Relaxed crystal structures

Na2YbCdSb2 (Pmc21), relaxed in r2SCAN:
{"group": "Pmc2_1", "cell": {"a": 4.641, "b": 9.172, "c": 7.763}, "sites": [["Na", "2a", 0, 0.1697, 0], ["Na", "2b", 0.5, 0.0804, 0.3186], ["Yb", "2a", 0, 0.4435, 0.3772], ["Cd", "2b", 0.5, 0.3127, 0.7131], ["Sb", "2a", 0, 0.1576, 0.5987], ["Sb", "2b", 0.5, 0.3818, 0.092]]}

NaSbSe2 (C2/c), relaxed in r2SCAN:
{"group": "C2/c", "cell": {"a": 8.459, "b": 8.666, "c": 7.46, "beta": 126.78}, "sites": [["Na", "4e", 0, 0.6138, 0.25], ["Sb", "4e", 0, 0.1526, 0.25], ["Se", "8f", 0.2411, 0.3458, 0.2628]]}

NaSbTe2 (C2/c), relaxed in r2SCAN:
{"group": "C2/c", "cell": {"a": 8.879, "b": 9.275, "c": 7.99, "beta": 125.7}, "sites": [["Na", "4e", 0, 0.6113, 0.25], ["Sb", "4e", 0, 0.159, 0.25], ["Te", "8f", 0.2539, 0.3533, 0.2687]]}

NaSbTe2 (Cc), relaxed in r2SCAN:
{"group": "Cc", "cell": {"a": 14.332, "b": 6.414, "c": 6.454, "beta": 112.91}, "sites": [["Na", "4a", 0.235, 0.2637, 0.705], ["Sb", "4a", 0.0232, 0.2195, 0.0427], ["Te", "4a", 0.9836, 0.2216, 0.4486], ["Te", "4a", 0.2296, 0.2368, 0.1995]]}

NaSbSe2 (Fdd2), relaxed in r2SCAN:
{"group": "Fdd2", "cell": {"a": 8.412, "b": 11.986, "c": 8.492}, "sites": [["Na", "8a", 0, 0, 0.475], ["Sb", "8a", 0, 0, 0.0021], ["Se", "16b", 0.2323, 0.008, 0.2063]]}

NaSbTe2 (Fdd2), relaxed in r2SCAN:
{"group": "Fdd2", "cell": {"a": 8.936, "b": 12.875, "c": 9.139}, "sites": [["Na", "8a", 0, 0, 0.468], ["Sb", "8a", 0, 0, 0.0028], ["Te", "16b", 0.2394, 0.009, 0.2057]]}
